Relaxed structures from a DFT study of RuO4 adsorbed on bare RuAl(110)

They can include metastable forms and reference structures, such as a clean host or a free molecule. Learned potentials proposed many of the starting structures, and made any amorphous part.

A slab (32 Al, 4 O and 33 Ru atoms), relaxed in r2SCAN+rVV10 with the first 32 atoms held:
69
Lattice="11.9071 0 0 -5.9535 8.4196 0 0 0 23" pbc="T T F"
Al 1.488 0 5
Al 4.465 0 5
Al 7.442 0 5
Al 10.419 0 5
Ru 0 2.105 5
Ru 2.977 2.105 5
Ru 5.954 2.105 5
Ru 8.93 2.105 5
Al -1.488 4.21 5
Al 1.488 4.21 5
Al 4.465 4.21 5
Al 7.442 4.21 5
Ru -2.977 6.315 5
Ru 0 6.315 5
Ru 2.977 6.315 5
Ru 5.954 6.315 5
Ru 0 0 7.105
Ru 2.977 0 7.105
Ru 5.954 0 7.105
Ru 8.93 0 7.105
Al -1.488 2.105 7.105
Al 1.488 2.105 7.105
Al 4.465 2.105 7.105
Al 7.442 2.105 7.105
Ru -2.977 4.21 7.105
Ru 0 4.21 7.105
Ru 2.977 4.21 7.105
Ru 5.954 4.21 7.105
Al -4.465 6.315 7.105
Al -1.488 6.315 7.105
Al 1.488 6.315 7.105
Al 4.465 6.315 7.105
Al 1.477 0 9.18
Al 7.447 0.009 9.219
Al 10.422 0.011 9.197
Ru 0.012 2.102 9.192
Ru 2.968 2.1 9.188
Ru 5.956 2.107 9.184
Ru 8.935 2.105 9.184
Al -1.491 4.213 9.196
Al 1.493 4.218 9.181
Al 4.457 4.197 9.21
Al 7.45 4.19 9.199
Ru -2.995 6.317 9.223
Ru 0.001 6.309 9.185
Ru 2.966 6.317 9.175
Ru 5.966 6.309 9.242
Al -1.48 8.406 9.168
Al 4.383 6.323 11.146
Al 4.44 2.007 11.213
Al 1.493 2.21 11.238
Ru 2.938 0.02 11.295
Ru 8.985 0.095 11.303
Al 7.405 2.039 11.289
Al -1.41 2.165 11.268
Ru 8.933 4.101 11.306
Ru 0.045 4.265 11.273
Al -1.511 6.268 11.283
Al 1.513 6.37 11.297
Ru -0.05 8.381 11.279
Ru 0.035 0.076 11.382
Ru 5.895 4.09 11.434
Ru 3.01 4.217 11.392
Al 7.459 6.092 11.359
O -4.424 7.575 12.408
O 4.885 7.185 12.639
O 4.497 4.506 12.813
Ru 5.862 5.679 13.495
O 6.784 5.565 14.86

A slab (32 Al, 4 O and 33 Ru atoms), relaxed in r2SCAN+rVV10 with the first 32 atoms held:
69
Lattice="11.9071 0 0 -5.9535 8.4196 0 0 0 23" pbc="T T F"
Al 1.488 0 5
Al 4.465 0 5
Al 7.442 0 5
Al 10.419 0 5
Ru 0 2.105 5
Ru 2.977 2.105 5
Ru 5.954 2.105 5
Ru 8.93 2.105 5
Al -1.488 4.21 5
Al 1.488 4.21 5
Al 4.465 4.21 5
Al 7.442 4.21 5
Ru -2.977 6.315 5
Ru 0 6.315 5
Ru 2.977 6.315 5
Ru 5.954 6.315 5
Ru 0 0 7.105
Ru 2.977 0 7.105
Ru 5.954 0 7.105
Ru 8.93 0 7.105
Al -1.488 2.105 7.105
Al 1.488 2.105 7.105
Al 4.465 2.105 7.105
Al 7.442 2.105 7.105
Ru -2.977 4.21 7.105
Ru 0 4.21 7.105
Ru 2.977 4.21 7.105
Ru 5.954 4.21 7.105
Al -4.465 6.315 7.105
Al -1.488 6.315 7.105
Al 1.488 6.315 7.105
Al 4.465 6.315 7.105
Al -1.515 4.189 9.133
Al 4.457 4.184 9.134
Al 1.459 8.414 9.132
Al 4.455 0.008 9.182
Ru 2.961 2.096 9.22
Ru 5.96 2.116 9.198
Ru 8.944 2.07 9.25
Al 1.506 4.186 9.174
Al 7.463 4.204 9.19
Ru -2.96 6.317 9.203
Ru -0.007 6.315 9.235
Ru 2.978 6.314 9.221
Ru 5.953 6.272 9.208
Al -4.47 8.392 9.191
Al 4.524 8.369 9.155
Ru -0.01 2.097 9.251
Ru 8.93 0.299 11.146
Ru 5.963 0.208 11.243
Ru 0.029 4.325 11.201
Ru 5.867 4.321 11.24
Al 4.413 2.173 11.278
Ru 2.983 4.209 11.301
Ru -2.907 4.293 11.262
Al -4.446 6.322 11.297
Al 1.534 6.63 11.322
Ru -2.954 8.408 11.274
Ru 5.967 8.375 11.287
Al 1.482 2.168 11.422
Al 7.393 2.332 11.364
Al -1.407 6.42 11.443
Al 4.351 6.452 11.376
Al -1.336 2.242 11.505
O 0.085 1.622 12.488
O 2.826 5.992 12.527
O 0.19 6.09 12.521
Ru 1.461 4.595 13.276
O 1.382 3.668 14.635

A slab (32 Al, 4 O and 33 Ru atoms), relaxed in r2SCAN+rVV10 with the first 32 atoms held:
69
Lattice="11.9071 0 0 -5.9535 8.4196 0 0 0 23" pbc="T T F"
Al 1.488 0 5
Al 4.465 0 5
Al 7.442 0 5
Al 10.419 0 5
Ru 0 2.105 5
Ru 2.977 2.105 5
Ru 5.954 2.105 5
Ru 8.93 2.105 5
Al -1.488 4.21 5
Al 1.488 4.21 5
Al 4.465 4.21 5
Al 7.442 4.21 5
Ru -2.977 6.315 5
Ru 0 6.315 5
Ru 2.977 6.315 5
Ru 5.954 6.315 5
Ru 0 0 7.105
Ru 2.977 0 7.105
Ru 5.954 0 7.105
Ru 8.93 0 7.105
Al -1.488 2.105 7.105
Al 1.488 2.105 7.105
Al 4.465 2.105 7.105
Al 7.442 2.105 7.105
Ru -2.977 4.21 7.105
Ru 0 4.21 7.105
Ru 2.977 4.21 7.105
Ru 5.954 4.21 7.105
Al -4.465 6.315 7.105
Al -1.488 6.315 7.105
Al 1.488 6.315 7.105
Al 4.465 6.315 7.105
Al 1.444 4.191 9.128
Ru 0.003 2.079 9.208
Ru 2.98 2.104 9.22
Ru 5.955 2.091 9.207
Ru 8.933 2.103 9.185
Al -1.488 4.203 9.186
Al 4.495 4.198 9.192
Al 7.446 4.208 9.156
Ru -2.964 6.304 9.181
Ru 0.007 6.325 9.209
Ru 5.947 6.31 9.24
Al -4.441 8.404 9.188
Al -1.483 8.406 9.168
Al 1.5 8.413 9.182
Al 4.437 8.409 9.178
Ru 2.978 6.291 9.265
Ru -0.029 0.135 11.223
Al 7.435 2.189 11.22
Ru 2.946 4.18 11.227
Ru 5.975 0.008 11.337
Ru 8.884 0.076 11.34
Al 4.55 2.086 11.339
Al 10.328 2.152 11.329
Ru 0.006 4.088 11.263
Ru 5.986 4.226 11.347
Ru 8.892 4.255 11.268
Al 1.454 6.121 11.306
Al -1.474 6.232 11.267
Al -4.452 6.413 11.277
Ru -2.883 8.354 11.253
Al 4.459 6.433 11.362
Al 1.561 2.043 11.458
O 1.483 7.538 12.382
O 3.099 2.288 12.47
O 5.342 5.637 12.749
Ru 4.263 4.09 13.245
O 4.088 3.531 14.803

The free adsorbate (4 O and 1 Ru atoms), relaxed in r2SCAN+rVV10:
5
pbc="F F F"
Ru 0 0 0.287
O -1.209 1.209 -0.073
O 1.21 1.21 -0.071
O -1.21 -1.209 -0.071
O 1.209 -1.209 -0.073

A slab (32 Al, 4 O and 33 Ru atoms), relaxed in rev-vdW-DF2 with the first 32 atoms held:
69
Lattice="11.9714 0 0 -5.9857 8.465 0 0 0 23.1242" pbc="T T F"
Al 1.496 0 5.027
Al 4.489 0 5.027
Al 7.482 0 5.027
Al 10.475 0 5.027
Ru 0 2.116 5.027
Ru 2.993 2.116 5.027
Ru 5.986 2.116 5.027
Ru 8.978 2.116 5.027
Al -1.496 4.233 5.027
Al 1.496 4.233 5.027
Al 4.489 4.233 5.027
Al 7.482 4.233 5.027
Ru -2.993 6.349 5.027
Ru 0 6.349 5.027
Ru 2.993 6.349 5.027
Ru 5.986 6.349 5.027
Ru 0 0 7.143
Ru 2.993 0 7.143
Ru 5.986 0 7.143
Ru 8.978 0 7.143
Al -1.496 2.116 7.143
Al 1.496 2.116 7.143
Al 4.489 2.116 7.143
Al 7.482 2.116 7.143
Ru -2.993 4.233 7.143
Ru 0 4.233 7.143
Ru 2.993 4.233 7.143
Ru 5.986 4.233 7.143
Al -4.489 6.349 7.143
Al -1.496 6.349 7.143
Al 1.496 6.349 7.143
Al 4.489 6.349 7.143
Al 1.497 0.004 9.238
Al 4.487 0.007 9.238
Al 7.469 0.007 9.239
Al 10.489 0.006 9.239
Ru 2.99 2.137 9.249
Ru 8.981 2.096 9.249
Al -1.497 4.229 9.238
Al 1.482 4.226 9.239
Al 4.503 4.225 9.238
Al 7.484 4.226 9.238
Ru -2.993 6.349 9.215
Ru -0.016 6.349 9.22
Ru 6.002 6.348 9.22
Ru 0 2.116 9.255
Ru 5.986 2.116 9.251
Ru 2.993 6.349 9.308
Al 1.51 2.018 11.333
Al 4.478 2.012 11.332
Al -1.51 2.214 11.333
Al 7.494 2.22 11.333
Ru -2.989 4.272 11.319
Al -4.473 6.344 11.347
Al 1.293 6.344 11.263
Al -1.513 6.353 11.347
Al 4.694 6.352 11.264
Ru -2.997 8.425 11.319
Ru 6.04 0.048 11.412
Ru 8.978 0.099 11.444
Ru 11.923 0.052 11.414
Ru 2.994 4.133 11.444
Ru 0.048 4.181 11.415
Ru 5.931 4.183 11.412
O 1.508 4.929 12.732
O 4.478 4.93 12.729
O 1.508 7.766 12.729
O 4.478 7.768 12.732
Ru 2.993 6.348 12.889

A slab (32 Al, 4 O and 33 Ru atoms), relaxed in vdW-DF2 with the first 32 atoms held:
69
Lattice="12.2309 0 0 -6.1155 8.6486 0 0 0 23.6256" pbc="T T F"
Al 1.528 0 5.136
Al 4.586 0 5.136
Al 7.644 0 5.136
Al 10.702 0 5.136
Ru 0 2.162 5.136
Ru 3.058 2.162 5.136
Ru 6.116 2.162 5.136
Ru 9.173 2.162 5.136
Al -1.529 4.324 5.136
Al 1.529 4.324 5.136
Al 4.586 4.324 5.136
Al 7.644 4.324 5.136
Ru -3.058 6.487 5.136
Ru 0 6.487 5.136
Ru 3.058 6.487 5.136
Ru 6.116 6.487 5.136
Ru 0 0 7.298
Ru 3.058 0 7.298
Ru 6.116 0 7.298
Ru 9.173 0 7.298
Al -1.528 2.162 7.298
Al 1.529 2.162 7.298
Al 4.586 2.162 7.298
Al 7.644 2.162 7.298
Ru -3.058 4.324 7.298
Ru 0 4.324 7.298
Ru 3.058 4.324 7.298
Ru 6.116 4.324 7.298
Al -4.586 6.487 7.298
Al -1.528 6.487 7.298
Al 1.529 6.487 7.298
Al 4.586 6.487 7.298
Al 1.53 0.002 9.425
Al 4.584 0.006 9.425
Al 7.638 0.002 9.44
Al 10.709 0 9.441
Ru 9.176 2.142 9.433
Ru 0 2.162 9.439
Ru 3.055 2.182 9.433
Ru 6.115 2.162 9.438
Al -1.53 4.322 9.425
Al 1.522 4.325 9.441
Al 4.593 4.323 9.44
Al 7.647 4.318 9.425
Ru -3.058 6.486 9.392
Ru -0.007 6.487 9.447
Ru 6.123 6.486 9.446
Ru 3.058 6.487 9.563
Ru -0.004 0.093 11.639
Ru 6.12 0.093 11.638
Al 1.554 2.074 11.565
Al 4.56 2.069 11.566
Al -1.554 2.25 11.565
Al 7.671 2.255 11.566
Ru 0.004 4.231 11.639
Ru 6.111 4.23 11.638
Ru -3.053 4.357 11.555
Al -4.532 6.481 11.564
Al -1.583 6.492 11.563
Al 1.251 6.485 11.59
Al 4.865 6.487 11.59
Ru -3.062 8.615 11.555
Ru 9.173 0.142 11.69
Ru 3.058 4.182 11.69
O 1.482 5.087 12.954
O 4.633 5.087 12.952
O 1.483 7.885 12.952
O 4.634 7.886 12.954
Ru 3.058 6.486 13.184

A slab (32 Al, 4 O and 33 Ru atoms), relaxed in rev-vdW-DF2 with the first 32 atoms held:
69
Lattice="11.9714 0 0 -5.9857 8.465 0 0 0 23.1242" pbc="T T F"
Al 1.496 0 5.027
Al 4.489 0 5.027
Al 7.482 0 5.027
Al 10.475 0 5.027
Ru 0 2.116 5.027
Ru 2.993 2.116 5.027
Ru 5.986 2.116 5.027
Ru 8.978 2.116 5.027
Al -1.496 4.233 5.027
Al 1.496 4.233 5.027
Al 4.489 4.233 5.027
Al 7.482 4.233 5.027
Ru -2.993 6.349 5.027
Ru 0 6.349 5.027
Ru 2.993 6.349 5.027
Ru 5.986 6.349 5.027
Ru 0 0 7.143
Ru 2.993 0 7.143
Ru 5.986 0 7.143
Ru 8.978 0 7.143
Al -1.496 2.116 7.143
Al 1.496 2.116 7.143
Al 4.489 2.116 7.143
Al 7.482 2.116 7.143
Ru -2.993 4.233 7.143
Ru 0 4.233 7.143
Ru 2.993 4.233 7.143
Ru 5.986 4.233 7.143
Al -4.489 6.349 7.143
Al -1.496 6.349 7.143
Al 1.496 6.349 7.143
Al 4.489 6.349 7.143
Al 7.482 0.001 9.226
Ru 8.981 2.116 9.233
Al -1.469 4.208 9.227
Al 1.446 4.194 9.19
Al 4.528 4.212 9.198
Al 7.479 4.206 9.163
Al -4.431 8.412 9.204
Al -1.495 8.432 9.219
Al 4.441 8.44 9.191
Ru 0.003 2.061 9.269
Ru 2.992 2.112 9.337
Ru 5.962 2.097 9.284
Ru -2.985 6.299 9.256
Ru 2.982 6.333 9.316
Ru 5.994 6.347 9.277
Ru 0.015 6.353 9.261
Ru -0.016 0.303 11.185
Al 7.486 2.237 11.303
Ru 0.013 4.146 11.328
Ru 6.024 4.227 11.314
Ru 3.068 4.323 11.261
Ru -3.057 4.364 11.267
Ru -2.935 8.425 11.299
Ru 6.019 0.064 11.371
Ru 8.944 0.128 11.375
Al 10.336 2.257 11.449
Al 1.444 6.174 11.436
Al -1.456 6.327 11.355
Al 4.535 6.609 11.394
Al -4.592 6.51 11.477
Al 4.539 2.159 11.617
Al 1.65 2.204 11.698
O 1.506 7.657 12.441
O 3.107 1.594 12.618
O 5.832 5.94 12.599
Ru 4.411 4.596 13.249
O 3.903 3.976 14.721

A slab (32 Al, 4 O and 33 Ru atoms), relaxed in vdW-DF2 with the first 32 atoms held:
69
Lattice="12.2309 0 0 -6.1155 8.6486 0 0 0 23.6256" pbc="T T F"
Al 1.528 0 5.136
Al 4.586 0 5.136
Al 7.644 0 5.136
Al 10.702 0 5.136
Ru 0 2.162 5.136
Ru 3.058 2.162 5.136
Ru 6.116 2.162 5.136
Ru 9.173 2.162 5.136
Al -1.529 4.324 5.136
Al 1.529 4.324 5.136
Al 4.586 4.324 5.136
Al 7.644 4.324 5.136
Ru -3.058 6.487 5.136
Ru 0 6.487 5.136
Ru 3.058 6.487 5.136
Ru 6.116 6.487 5.136
Ru 0 0 7.298
Ru 3.058 0 7.298
Ru 6.116 0 7.298
Ru 9.173 0 7.298
Al -1.528 2.162 7.298
Al 1.529 2.162 7.298
Al 4.586 2.162 7.298
Al 7.644 2.162 7.298
Ru -3.058 4.324 7.298
Ru 0 4.324 7.298
Ru 3.058 4.324 7.298
Ru 6.116 4.324 7.298
Al -4.586 6.487 7.298
Al -1.528 6.487 7.298
Al 1.529 6.487 7.298
Al 4.586 6.487 7.298
Ru -0.006 2.118 9.441
Ru 9.174 2.164 9.429
Al -1.531 4.311 9.431
Al 1.475 4.287 9.36
Al 4.639 4.307 9.429
Al 7.645 4.325 9.4
Ru -3.034 6.471 9.416
Al -4.542 8.621 9.407
Al -1.509 8.638 9.397
Al 1.545 8.636 9.423
Al 4.534 8.63 9.415
Ru 6.117 2.15 9.457
Ru 3.055 2.163 9.493
Ru 3.061 6.443 9.547
Ru 0.012 6.489 9.461
Ru 6.113 6.488 9.499
Ru 0.022 0.246 11.478
Al 7.623 2.258 11.538
Ru 0.028 4.127 11.549
Ru 3.054 4.333 11.5
Ru -2.929 8.529 11.523
Ru 6.119 0.017 11.623
Ru 9.113 0.106 11.637
Ru 9.119 4.381 11.565
Al 1.457 6.225 11.645
Al -1.484 6.339 11.593
Al -4.575 6.607 11.59
Al 4.692 2.132 11.683
Al 10.555 2.225 11.7
Ru 6.145 4.336 11.655
Al 4.628 6.761 11.687
Al 1.697 2.106 11.946
O 1.509 7.692 12.667
O 3.282 2.348 12.868
O 5.432 5.851 13.047
Ru 4.342 4.277 13.637
O 4.078 3.825 15.26
